Relaxed structures from a DFT study of Li on Al's site in AlN (P63mc)

They can include metastable forms and reference structures, such as a clean host or a free molecule. Learned potentials proposed many of the starting structures, and made any amorphous part.

A periodic cell (Al149LiN150, net moment 2 μB), relaxed in DD-r2SCAN (23.6% exact exchange):
300
Lattice="15.468 0 0 -7.734 13.3956 0 0 0 14.8518" pbc="T T T"
Al 3.089 1.788 -0.001
Al 6.178 1.8 0
Al -1.545 4.467 -0.001
Al 1.545 4.461 -0.001
Al 4.637 4.464 0
Al 7.728 4.473 0.001
Al -0.002 7.132 -0.001
Al 3.1 7.131 0
Al 6.19 7.137 0.001
Al 1.561 9.749 0.022
Al -1.547 9.824 0
Al -6.186 12.505 -0.001
Al -3.106 12.508 -0.001
Al -0.058 12.553 0.022
N 0.002 1.788 1.892
N 3.093 1.788 1.891
N 6.183 1.789 1.893
N 9.266 1.802 1.897
N 12.383 1.798 1.893
N -1.542 4.471 1.892
N 1.547 4.465 1.891
N 4.637 4.464 1.892
N 7.727 4.47 1.894
N 10.827 4.468 1.891
N -3.092 7.147 1.891
N 0.001 7.143 1.89
N 3.093 7.141 1.893
N 6.187 7.137 1.894
N 9.28 7.145 1.891
N -4.638 9.825 1.891
N -1.544 9.826 1.892
N 1.548 9.814 1.895
N 4.646 9.804 1.897
N 7.736 9.823 1.891
N -6.181 12.505 1.892
N -3.095 12.505 1.89
N -0.009 12.51 1.895
N 6.201 12.505 1.893
N 3.089 12.501 2.104
Al 1.546 0.895 2.475
Al 4.637 0.897 2.476
Al 7.731 0.907 2.484
Al 13.923 0.895 2.471
Al 10.825 0.961 2.466
Al 0 3.572 2.475
Al 3.092 3.572 2.476
Al 6.184 3.576 2.477
Al 9.275 3.586 2.474
Al 12.379 3.582 2.471
Al 1.547 6.248 2.476
Al 4.641 6.248 2.477
Al -1.548 6.252 2.476
Al 7.734 6.253 2.477
Al 10.827 6.253 2.473
Al -3.095 8.93 2.475
Al -0.008 8.92 2.481
Al 3.104 8.922 2.484
Al 6.196 8.919 2.474
Al 9.282 8.931 2.473
Al -4.641 11.61 2.476
Al -1.56 11.61 2.481
Al 1.489 11.577 2.496
Al 4.697 11.575 2.466
Al 7.744 11.61 2.471
N 1.546 0.893 4.366
N 4.639 0.893 4.367
N 7.731 0.894 4.372
N 10.825 0.897 4.361
N 13.921 0.894 4.364
N -0.001 3.573 4.366
N 3.092 3.572 4.367
N 6.186 3.573 4.368
N 9.279 3.576 4.367
N 12.374 3.576 4.364
N -1.547 6.253 4.367
N 1.545 6.251 4.367
N 4.64 6.251 4.368
N 7.734 6.253 4.368
N 10.828 6.254 4.365
N -3.093 8.932 4.366
N 0 8.931 4.369
N 3.092 8.929 4.372
N 6.189 8.929 4.367
N 9.282 8.931 4.365
N -4.64 11.61 4.367
N -1.547 11.611 4.369
N 1.54 11.607 4.373
N 4.642 11.607 4.361
N 7.736 11.609 4.364
Al 0 1.787 4.949
Al 12.378 1.79 4.947
Al 10.828 4.468 4.95
Al 7.736 9.824 4.95
Al 3.097 12.505 4.947
Al 6.192 12.506 4.947
Al 3.091 1.787 4.952
Al 6.182 1.789 4.953
Al 9.277 1.792 4.951
Al -1.547 4.466 4.95
Al 1.545 4.464 4.952
Al 4.639 4.465 4.952
Al 7.733 4.468 4.952
Al -3.095 7.145 4.951
Al -0.001 7.142 4.953
Al 3.093 7.14 4.953
Al 6.188 7.143 4.952
Al 9.281 7.146 4.951
Al -4.641 9.824 4.951
Al -1.549 9.823 4.953
Al 1.547 9.816 4.961
Al 4.643 9.819 4.951
Al -6.188 12.503 4.95
Al -3.097 12.505 4.953
Al -0.007 12.508 4.961
N -0.002 1.786 6.84
N 3.092 1.786 6.842
N 6.184 1.787 6.842
N 9.281 1.787 6.839
N 12.372 1.786 6.837
N -1.548 4.465 6.841
N 1.545 4.465 6.842
N 4.638 4.465 6.842
N 7.733 4.466 6.842
N 10.827 4.466 6.84
N -3.094 7.145 6.842
N -0.001 7.144 6.842
N 3.092 7.143 6.842
N 6.186 7.144 6.842
N 9.28 7.145 6.842
N -4.641 9.824 6.842
N -1.548 9.824 6.842
N 1.546 9.824 6.847
N 4.64 9.824 6.839
N 7.734 9.824 6.84
N -6.189 12.503 6.841
N -3.095 12.503 6.842
N -0.001 12.503 6.847
N 3.092 12.503 6.836
N 6.186 12.502 6.837
Al 1.544 0.893 7.426
Al 4.638 0.894 7.427
Al 7.733 0.898 7.425
Al 10.827 0.894 7.426
Al 13.919 0.893 7.425
Al -0.002 3.571 7.426
Al 3.092 3.572 7.427
Al 6.186 3.574 7.427
Al 9.281 3.574 7.426
Al 12.373 3.572 7.426
Al 1.546 6.25 7.427
Al -1.549 6.25 7.427
Al 4.64 6.251 7.427
Al 7.734 6.252 7.426
Al 10.826 6.251 7.427
Al -3.096 8.93 7.427
Al -0.003 8.929 7.427
Al 3.096 8.928 7.425
Al 6.188 8.931 7.426
Al 9.279 8.931 7.427
Al -4.643 11.61 7.427
Al -1.551 11.609 7.427
Al 1.549 11.612 7.431
Al 4.64 11.61 7.426
Al 7.732 11.609 7.426
N 1.544 0.893 9.316
N 4.638 0.894 9.317
N 7.731 0.897 9.312
N 10.826 0.892 9.314
N 13.918 0.892 9.313
N -0.002 3.571 9.316
N 3.092 3.572 9.317
N 6.185 3.573 9.316
N 9.28 3.573 9.314
N 12.372 3.572 9.315
N -1.549 6.25 9.317
N 1.545 6.25 9.317
N 4.64 6.251 9.316
N 7.733 6.252 9.316
N 10.826 6.251 9.317
N -3.095 8.93 9.318
N -0.004 8.928 9.315
N 3.095 8.927 9.312
N 6.187 8.931 9.314
N 9.279 8.931 9.317
N -4.643 11.61 9.317
N -1.551 11.609 9.315
N 1.548 11.611 9.325
N 4.638 11.61 9.314
N 7.731 11.609 9.315
Al -0.005 1.784 9.903
Al 3.09 1.786 9.902
Al 6.185 1.789 9.901
Al 9.281 1.787 9.903
Al 12.372 1.785 9.906
Al -1.55 4.463 9.902
Al 1.544 4.463 9.902
Al 4.639 4.465 9.901
Al 7.734 4.466 9.901
Al 10.826 4.464 9.904
Al -3.096 7.143 9.902
Al -0.002 7.141 9.9
Al 3.094 7.142 9.901
Al 6.187 7.145 9.901
Al 9.279 7.144 9.902
Al -4.643 9.824 9.902
Al -1.549 9.823 9.9
Al 1.548 9.815 9.888
Al 4.641 9.824 9.903
Al 7.731 9.824 9.904
Al -6.192 12.503 9.902
Al -3.098 12.504 9.9
Al -0.007 12.509 9.888
Al 3.102 12.508 9.911
Al 6.185 12.503 9.906
N -0.003 1.785 11.792
N 3.09 1.786 11.792
N 6.182 1.788 11.791
N 9.273 1.789 11.785
N 12.374 1.787 11.789
N -1.548 4.465 11.791
N 1.544 4.464 11.792
N 4.637 4.464 11.791
N 7.731 4.467 11.79
N 10.826 4.465 11.794
N -3.094 7.145 11.793
N -0.001 7.142 11.792
N 3.092 7.141 11.791
N 6.186 7.142 11.79
N 9.28 7.145 11.792
N -4.641 9.824 11.793
N -1.546 9.825 11.793
N 1.547 9.813 11.777
N 4.638 9.817 11.785
N 7.732 9.824 11.794
N -6.189 12.503 11.791
N -3.097 12.504 11.792
N -0.01 12.509 11.777
N 3.096 12.505 11.809
N 6.187 12.504 11.789
Al 1.545 11.609 12.293
Al 1.542 0.893 12.377
Al 4.637 0.895 12.375
Al 7.733 0.901 12.372
Al 10.823 0.905 12.417
Al 13.915 0.89 12.381
Al -0.004 3.57 12.377
Al 3.091 3.572 12.375
Al 6.186 3.575 12.375
Al 9.278 3.572 12.382
Al 12.373 3.568 12.383
Al -1.549 6.249 12.375
Al 1.546 6.248 12.375
Al 4.641 6.25 12.375
Al 7.733 6.252 12.376
Al 10.826 6.25 12.378
Al -3.096 8.93 12.376
Al 0 8.927 12.369
Al 3.099 8.927 12.372
Al 6.185 8.929 12.382
Al 9.278 8.931 12.378
Al -4.645 11.61 12.375
Al -1.551 11.612 12.369
Al 4.647 11.601 12.417
Al 7.729 11.611 12.383
N 1.346 11.494 14.191
N 1.547 0.895 14.268
N 4.637 0.896 14.268
N 7.723 0.908 14.267
N 13.921 0.894 14.271
N 10.809 1.001 14.261
N 0.001 3.573 14.268
N 3.092 3.572 14.267
N 6.182 3.578 14.267
N 9.264 3.596 14.27
N 12.384 3.589 14.271
N 1.547 6.249 14.268
N 4.642 6.245 14.267
N -1.546 6.255 14.266
N 7.734 6.252 14.267
N 10.828 6.255 14.268
N -3.091 8.933 14.268
N -0.002 8.924 14.265
N 3.1 8.914 14.267
N 6.199 8.906 14.27
N 9.284 8.93 14.268
N 4.724 11.541 14.261
N -4.638 11.61 14.266
N -1.555 11.612 14.265
N 7.752 11.611 14.271
Li 3.191 12.56 14.681
Al -0.006 1.783 14.85
Al 9.287 1.802 14.847
Al 12.358 1.784 14.842
Al 10.826 4.464 14.847
Al 9.28 7.145 14.85
Al 4.656 9.823 14.847
Al 7.732 9.824 14.847
Al 6.176 12.491 14.842
Al -3.094 7.144 14.85
Al -4.642 9.824 14.85

A periodic cell (Al149LiN150, charge -1, net moment 1 μB), relaxed in DD-r2SCAN (23.6% exact exchange):
300
Lattice="15.468 0 0 -7.734 13.3956 0 0 0 14.8518" pbc="T T T"
Al 3.092 1.788 0
Al -1.544 4.468 0
Al 1.547 4.464 0
Al 4.637 4.464 0
Al 7.728 4.468 0
Al -0.002 7.139 0
Al 6.186 7.139 0
Al -6.184 12.505 0
Al -3.1 12.505 0
N 0.004 1.789 1.893
N 3.092 1.789 1.893
N 6.18 1.789 1.893
N 9.266 1.8 1.894
N 12.387 1.8 1.894
N -1.542 4.47 1.895
N 1.548 4.464 1.893
N 4.637 4.464 1.893
N 7.726 4.47 1.895
N 10.826 4.467 1.892
N -3.094 7.144 1.892
N -0.002 7.137 1.895
N 3.092 7.138 1.893
N 6.186 7.137 1.895
N 9.279 7.144 1.892
N -4.642 9.824 1.892
N -1.55 9.823 1.892
N 1.54 9.805 1.894
N 4.644 9.805 1.894
N 7.734 9.823 1.892
N -6.181 12.506 1.895
N -3.102 12.506 1.895
N -0.02 12.508 1.894
N 6.205 12.508 1.894
N 3.092 12.503 2.118
Al 1.547 0.895 2.475
Al 4.638 0.895 2.475
Al 7.73 0.895 2.469
Al 13.923 0.895 2.469
Al 10.826 0.957 2.455
Al 0.001 3.573 2.475
Al 3.092 3.572 2.476
Al 6.184 3.573 2.475
Al 9.274 3.58 2.47
Al 12.379 3.58 2.47
Al 1.546 6.25 2.475
Al 4.638 6.25 2.475
Al -1.548 6.251 2.476
Al 7.732 6.251 2.476
Al 10.826 6.252 2.472
Al -3.095 8.931 2.472
Al -0.005 8.922 2.47
Al 3.092 8.927 2.469
Al 6.19 8.922 2.47
Al 9.279 8.931 2.472
Al -4.642 11.61 2.476
Al -1.558 11.611 2.47
Al 1.49 11.578 2.455
Al 4.694 11.578 2.455
Al 7.742 11.611 2.47
N 1.547 0.894 4.368
N 4.638 0.894 4.368
N 7.73 0.895 4.365
N 10.826 0.9 4.357
N 13.922 0.895 4.365
N 0 3.573 4.368
N 3.092 3.572 4.369
N 6.185 3.573 4.368
N 9.278 3.576 4.365
N 12.374 3.576 4.365
N -1.549 6.252 4.368
N 1.545 6.25 4.368
N 4.639 6.25 4.368
N 7.734 6.252 4.368
N 10.826 6.253 4.366
N -3.096 8.93 4.366
N -0.004 8.928 4.365
N 3.092 8.928 4.365
N 6.189 8.928 4.365
N 9.281 8.93 4.366
N -4.642 11.609 4.368
N -1.552 11.609 4.365
N 1.539 11.606 4.357
N 4.645 11.606 4.357
N 7.736 11.609 4.365
Al -0.001 1.787 4.949
Al 6.185 1.787 4.949
Al 9.276 1.788 4.944
Al 12.376 1.788 4.944
Al 10.826 4.466 4.948
Al 3.092 7.144 4.949
Al -1.549 9.823 4.948
Al 1.545 9.82 4.944
Al 4.639 9.82 4.944
Al 7.733 9.823 4.948
Al -0.005 12.504 4.944
Al 3.092 12.503 4.932
Al 6.189 12.504 4.944
Al 3.092 1.786 4.952
Al -1.548 4.466 4.95
Al 1.545 4.465 4.952
Al 4.639 4.465 4.952
Al 7.732 4.466 4.95
Al -3.096 7.145 4.95
Al -0.002 7.144 4.95
Al 6.186 7.144 4.95
Al 9.28 7.145 4.95
Al -4.642 9.823 4.95
Al -6.188 12.503 4.95
Al -3.096 12.503 4.95
N -0.001 1.787 6.84
N 3.092 1.786 6.842
N 6.185 1.787 6.84
N 9.28 1.786 6.835
N 12.372 1.786 6.835
N -1.548 4.465 6.841
N 1.546 4.465 6.842
N 4.639 4.465 6.842
N 7.733 4.465 6.841
N 10.826 4.466 6.839
N -3.095 7.145 6.842
N -0.001 7.144 6.841
N 3.092 7.144 6.84
N 6.186 7.144 6.841
N 9.28 7.145 6.842
N -4.642 9.823 6.842
N -1.549 9.823 6.839
N 1.545 9.824 6.835
N 4.639 9.824 6.835
N 7.733 9.823 6.839
N -6.188 12.503 6.841
N -3.095 12.503 6.841
N -0.001 12.502 6.835
N 3.092 12.503 6.824
N 6.186 12.502 6.835
Al 1.545 0.893 7.427
Al 4.64 0.893 7.427
Al 7.734 0.892 7.423
Al 10.826 0.89 7.423
Al 13.918 0.892 7.423
Al -0.002 3.572 7.427
Al 3.092 3.572 7.427
Al 6.186 3.572 7.427
Al 9.28 3.571 7.425
Al 12.372 3.571 7.425
Al -1.548 6.251 7.427
Al 1.546 6.252 7.427
Al 4.639 6.252 7.427
Al 7.733 6.251 7.427
Al 10.826 6.251 7.428
Al -3.094 8.931 7.428
Al -0.001 8.932 7.425
Al 3.092 8.932 7.423
Al 6.185 8.932 7.425
Al 9.279 8.931 7.428
Al -4.642 11.61 7.427
Al -1.546 11.61 7.425
Al 1.549 11.612 7.423
Al 4.636 11.612 7.423
Al 7.731 11.61 7.425
N 1.545 0.893 9.316
N 4.639 0.893 9.316
N 7.732 0.893 9.309
N 10.826 0.89 9.31
N 13.92 0.893 9.31
N -0.001 3.572 9.316
N 3.092 3.572 9.317
N 6.186 3.572 9.316
N 9.28 3.572 9.313
N 12.372 3.572 9.313
N -1.548 6.251 9.316
N 1.546 6.252 9.316
N 4.639 6.252 9.316
N 7.733 6.251 9.316
N 10.826 6.251 9.318
N -3.094 8.931 9.318
N -0.001 8.931 9.313
N 3.092 8.93 9.31
N 6.186 8.931 9.313
N 9.279 8.931 9.318
N -4.642 11.61 9.316
N -1.548 11.609 9.313
N 1.548 11.611 9.31
N 4.636 11.611 9.31
N 7.732 11.609 9.313
Al -0.004 1.785 9.903
Al 3.092 1.785 9.903
Al 6.189 1.784 9.903
Al 9.282 1.782 9.905
Al 12.371 1.782 9.905
Al -1.55 4.464 9.903
Al 1.545 4.466 9.903
Al 4.64 4.466 9.903
Al 7.734 4.464 9.903
Al 10.826 4.462 9.905
Al -3.095 7.144 9.904
Al -0.001 7.147 9.903
Al 3.092 7.148 9.903
Al 6.185 7.147 9.903
Al 9.279 7.144 9.904
Al -4.642 9.824 9.904
Al -1.545 9.825 9.906
Al 1.548 9.828 9.905
Al 4.637 9.828 9.905
Al 7.73 9.825 9.906
Al -6.191 12.502 9.903
Al -3.093 12.502 9.903
Al 0.003 12.503 9.905
Al 3.092 12.503 9.926
Al 6.181 12.503 9.905
N 0.001 1.787 11.791
N 3.092 1.787 11.792
N 6.184 1.787 11.791
N 9.274 1.788 11.784
N 12.378 1.788 11.784
N -1.547 4.466 11.791
N 1.546 4.465 11.792
N 4.639 4.465 11.792
N 7.732 4.466 11.791
N 10.826 4.464 11.795
N -3.095 7.145 11.794
N -0.002 7.143 11.791
N 3.092 7.142 11.791
N 6.186 7.143 11.791
N 9.28 7.145 11.794
N -4.642 9.824 11.794
N -1.547 9.824 11.795
N 1.547 9.818 11.784
N 4.638 9.818 11.784
N 7.732 9.824 11.795
N -6.187 12.503 11.791
N -3.096 12.503 11.791
N -0.006 12.507 11.784
N 3.092 12.503 11.808
N 6.19 12.507 11.784
Al 1.544 0.893 12.378
Al 4.64 0.893 12.378
Al 7.737 0.891 12.381
Al 10.826 0.896 12.424
Al 13.915 0.891 12.381
Al -0.002 3.571 12.378
Al 3.092 3.572 12.377
Al 6.187 3.571 12.378
Al 9.279 3.566 12.385
Al 12.374 3.566 12.385
Al 10.826 6.249 12.38
Al -1.547 6.251 12.379
Al 1.546 6.253 12.378
Al 4.639 6.253 12.378
Al 7.731 6.251 12.379
Al -3.093 8.932 12.38
Al 0.005 8.933 12.385
Al 3.092 8.936 12.381
Al 6.18 8.933 12.385
Al 9.277 8.932 12.38
Al -4.642 11.611 12.379
Al -1.543 11.614 12.385
Al 1.543 11.608 12.424
Al 4.642 11.608 12.424
Al 7.727 11.614 12.385
N 1.55 0.897 14.269
N 4.635 0.897 14.269
N 7.723 0.899 14.269
N 13.93 0.899 14.269
N 10.826 1.016 14.257
N 0.004 3.574 14.269
N 3.092 3.572 14.268
N 6.181 3.574 14.269
N 9.263 3.593 14.272
N 12.389 3.593 14.272
N 1.546 6.246 14.269
N 4.638 6.246 14.269
N -1.547 6.251 14.269
N 7.732 6.251 14.269
N 10.826 6.253 14.27
N -3.096 8.93 14.27
N -0.011 8.906 14.272
N 3.092 8.919 14.269
N 6.196 8.906 14.272
N 9.281 8.93 14.27
N 1.44 11.549 14.258
N 4.745 11.549 14.257
N -4.642 11.611 14.269
N -1.574 11.613 14.272
N 7.759 11.613 14.272
Li 3.093 12.503 14.616
Al 9.292 1.782 14.839
Al 12.36 1.783 14.839
Al 10.826 4.458 14.846
Al -3.094 7.144 14.85
Al 9.278 7.144 14.85
Al -4.642 9.825 14.85
Al -1.542 9.827 14.846
Al 1.542 9.837 14.839
Al 4.642 9.837 14.839
Al 7.727 9.827 14.846
Al 0.009 12.493 14.839
Al 6.176 12.493 14.839
Al -0.003 1.785 14.85
Al 6.188 1.785 14.85
Al 3.092 7.146 14.85

A periodic cell (Al149LiN150, charge -2), relaxed in DD-r2SCAN (23.6% exact exchange):
300
Lattice="15.468 0 0 -7.734 13.3956 0 0 0 14.8518" pbc="T T T"
Al -0.009 1.782 0
Al 3.092 1.787 0.002
Al 6.193 1.782 0
Al -1.546 4.466 0.003
Al 1.546 4.465 0.002
Al 4.638 4.465 0.002
Al 7.73 4.466 0.003
Al -3.093 7.143 0
Al -0.001 7.142 0.003
Al 6.185 7.142 0.003
Al 9.278 7.143 0
Al 3.092 7.153 0
Al -4.642 9.826 0
Al -6.187 12.505 0.003
Al -3.097 12.505 0.003
Li 3.092 12.503 0.006
N 0.003 1.789 1.895
N 3.092 1.788 1.895
N 6.182 1.789 1.895
N 9.271 1.796 1.897
N 12.381 1.796 1.897
N -1.544 4.469 1.897
N 1.547 4.465 1.895
N 4.638 4.465 1.895
N 7.728 4.469 1.897
N 10.826 4.468 1.892
N -3.095 7.144 1.894
N -0.002 7.139 1.897
N 3.092 7.14 1.895
N 6.187 7.139 1.897
N 9.279 7.144 1.894
N -4.642 9.824 1.894
N -1.55 9.822 1.892
N 1.541 9.812 1.897
N 4.643 9.812 1.897
N 7.735 9.822 1.892
N -6.183 12.505 1.897
N -3.1 12.505 1.897
N -0.014 12.505 1.897
N 6.198 12.505 1.897
N 3.092 12.503 2.061
Al 1.544 0.893 2.475
Al 4.641 0.893 2.475
Al 7.74 0.889 2.467
Al 10.826 0.872 2.453
Al 13.912 0.889 2.467
Al -0.002 3.571 2.475
Al 3.092 3.572 2.477
Al 6.187 3.571 2.475
Al 9.279 3.567 2.47
Al 12.373 3.567 2.47
Al 10.826 6.249 2.472
Al -1.548 6.251 2.477
Al 1.546 6.253 2.475
Al 4.638 6.253 2.475
Al 7.732 6.251 2.477
Al -3.093 8.932 2.473
Al 0.003 8.933 2.47
Al 3.092 8.94 2.467
Al 6.181 8.933 2.47
Al 9.277 8.932 2.473
Al -4.642 11.61 2.477
Al -1.544 11.613 2.47
Al 1.564 11.62 2.452
Al 4.62 11.62 2.453
Al 7.728 11.613 2.47
N 1.547 0.894 4.369
N 4.637 0.894 4.369
N 7.729 0.895 4.367
N 10.826 0.924 4.377
N 13.923 0.895 4.367
N 0 3.574 4.369
N 3.092 3.572 4.37
N 6.184 3.574 4.369
N 9.276 3.582 4.366
N 12.376 3.582 4.366
N 1.545 6.249 4.369
N 4.639 6.249 4.369
N -1.549 6.252 4.37
N 7.734 6.252 4.37
N 10.826 6.254 4.367
N -3.097 8.929 4.367
N -0.008 8.923 4.366
N 3.092 8.926 4.367
N 6.192 8.923 4.366
N 9.281 8.929 4.367
N -4.642 11.608 4.37
N -1.558 11.608 4.366
N 1.518 11.594 4.377
N 4.666 11.594 4.377
N 7.742 11.608 4.366
Al -0.004 1.785 4.947
Al 6.188 1.785 4.947
Al 9.282 1.789 4.942
Al 12.371 1.789 4.942
Al -1.549 4.466 4.949
Al 7.733 4.466 4.949
Al 10.826 4.465 4.946
Al -0.002 7.145 4.949
Al 3.092 7.147 4.947
Al 6.187 7.145 4.949
Al -1.547 9.824 4.946
Al 1.542 9.824 4.942
Al 4.642 9.824 4.942
Al 7.732 9.824 4.946
Al -6.188 12.502 4.949
Al -3.095 12.502 4.949
Al -0.003 12.5 4.942
Al 3.092 12.503 4.869
Al 6.187 12.499 4.942
Al 3.092 1.786 4.952
Al 1.545 4.466 4.951
Al 4.639 4.466 4.951
Al -3.095 7.145 4.95
Al 9.28 7.145 4.95
Al -4.642 9.823 4.95
N 0.002 1.788 6.839
N 3.092 1.787 6.843
N 6.182 1.788 6.839
N 9.274 1.791 6.836
N 12.378 1.791 6.836
N -1.547 4.467 6.842
N 1.546 4.465 6.843
N 4.638 4.465 6.843
N 7.731 4.467 6.842
N 10.826 4.468 6.839
N -3.096 7.145 6.843
N -0.002 7.143 6.842
N 3.092 7.14 6.839
N 6.186 7.143 6.842
N 9.28 7.145 6.843
N -4.642 9.823 6.843
N -1.55 9.823 6.839
N 1.544 9.817 6.836
N 4.641 9.817 6.836
N 7.734 9.823 6.839
N -6.187 12.503 6.842
N -3.097 12.503 6.842
N -0.008 12.505 6.836
N 3.092 12.503 6.801
N 6.192 12.505 6.836
Al 1.544 0.893 7.426
Al 4.64 0.893 7.426
Al 7.733 0.893 7.419
Al 10.826 0.885 7.401
Al 13.919 0.893 7.419
Al -0.002 3.572 7.426
Al 3.092 3.572 7.428
Al 6.187 3.571 7.426
Al 9.28 3.57 7.424
Al 12.372 3.57 7.424
Al 10.826 6.25 7.428
Al -1.548 6.251 7.427
Al 1.546 6.253 7.426
Al 4.639 6.253 7.426
Al 7.732 6.251 7.427
Al -3.094 8.931 7.428
Al 0 8.932 7.424
Al 3.092 8.931 7.419
Al 6.184 8.932 7.424
Al 9.278 8.931 7.428
Al -4.642 11.61 7.427
Al -1.546 11.61 7.424
Al 1.553 11.614 7.401
Al 4.632 11.614 7.401
Al 7.73 11.61 7.424
N 1.546 0.893 9.316
N 4.639 0.893 9.316
N 7.73 0.895 9.305
N 10.826 0.891 9.293
N 13.922 0.895 9.305
N -0.001 3.573 9.316
N 3.092 3.572 9.318
N 6.186 3.573 9.316
N 9.28 3.574 9.312
N 12.372 3.575 9.312
N -1.548 6.252 9.318
N 1.545 6.251 9.316
N 4.639 6.251 9.316
N 7.733 6.252 9.318
N 10.826 6.251 9.319
N -3.095 8.931 9.319
N -0.003 8.93 9.312
N 3.092 8.928 9.305
N 6.188 8.93 9.312
N 9.279 8.931 9.319
N -4.642 11.61 9.318
N -1.55 11.608 9.312
N 1.547 11.611 9.293
N 4.637 11.611 9.293
N 7.734 11.608 9.312
Al -0.006 1.783 9.903
Al 3.092 1.785 9.904
Al 6.191 1.783 9.904
Al 9.284 1.78 9.897
Al 12.369 1.78 9.897
Al -1.551 4.463 9.905
Al 1.544 4.466 9.904
Al 4.64 4.466 9.904
Al 7.735 4.463 9.905
Al 10.826 4.461 9.906
Al -3.094 7.144 9.906
Al -0.001 7.148 9.905
Al 6.185 7.148 9.905
Al 9.279 7.144 9.906
Al 3.092 7.15 9.903
Al -4.642 9.824 9.906
Al -1.544 9.826 9.906
Al 1.549 9.831 9.897
Al 4.636 9.831 9.897
Al 7.728 9.826 9.906
Al -6.192 12.502 9.905
Al -3.091 12.502 9.905
Al 0.006 12.502 9.897
Al 3.092 12.503 9.907
Al 6.178 12.502 9.897
N 0.001 1.788 11.791
N 3.092 1.786 11.793
N 6.184 1.788 11.791
N 9.273 1.787 11.773
N 12.38 1.787 11.773
N -1.548 4.466 11.792
N 1.545 4.465 11.793
N 4.639 4.465 11.793
N 7.732 4.466 11.792
N 10.826 4.464 11.795
N -3.095 7.145 11.795
N -0.002 7.144 11.792
N 3.092 7.142 11.791
N 6.186 7.144 11.792
N 9.28 7.145 11.795
N -4.642 9.823 11.795
N -1.547 9.825 11.795
N 1.548 9.817 11.773
N 4.637 9.817 11.773
N 7.731 9.825 11.795
N -6.188 12.503 11.792
N -3.096 12.503 11.792
N -0.006 12.508 11.773
N 3.092 12.503 11.78
N 6.19 12.508 11.773
Al 1.542 0.892 12.38
Al 4.642 0.892 12.38
Al 7.742 0.888 12.379
Al 10.826 0.886 12.422
Al 13.91 0.888 12.379
Al -0.004 3.57 12.38
Al 3.092 3.572 12.379
Al 6.188 3.57 12.38
Al 9.28 3.559 12.387
Al 12.372 3.559 12.387
Al 10.826 6.247 12.383
Al -1.546 6.25 12.381
Al 1.546 6.255 12.38
Al 4.638 6.255 12.38
Al 7.731 6.25 12.381
Al -3.091 8.933 12.383
Al 0.01 8.938 12.387
Al 3.092 8.941 12.379
Al 6.174 8.938 12.387
Al 9.275 8.933 12.383
Al -4.642 11.612 12.381
Al -1.536 11.616 12.387
Al 1.552 11.614 12.422
Al 4.632 11.614 12.422
Al 7.72 11.616 12.387
N 10.826 1.026 14.234
N 1.431 11.544 14.234
N 4.754 11.544 14.234
N 1.55 0.897 14.271
N 4.635 0.897 14.271
N 7.724 0.898 14.266
N 13.929 0.898 14.266
N 0.004 3.574 14.271
N 3.092 3.572 14.27
N 6.18 3.574 14.271
N 9.262 3.593 14.272
N 12.391 3.593 14.272
N 1.547 6.246 14.271
N 4.638 6.246 14.271
N -1.546 6.25 14.271
N 7.731 6.25 14.271
N 10.826 6.253 14.271
N -3.096 8.93 14.271
N -0.01 8.905 14.272
N 3.092 8.92 14.266
N 6.195 8.905 14.272
N 9.28 8.93 14.271
N -4.642 11.612 14.271
N -1.575 11.615 14.272
N 7.759 11.615 14.272
Al 9.303 1.773 14.845
Al 12.35 1.773 14.845
Al 10.826 4.453 14.847
Al -1.538 9.83 14.847
Al 7.722 9.83 14.847
Al 1.546 9.851 14.845
Al 4.639 9.851 14.845
Al 0.022 12.489 14.845
Al 6.162 12.489 14.845
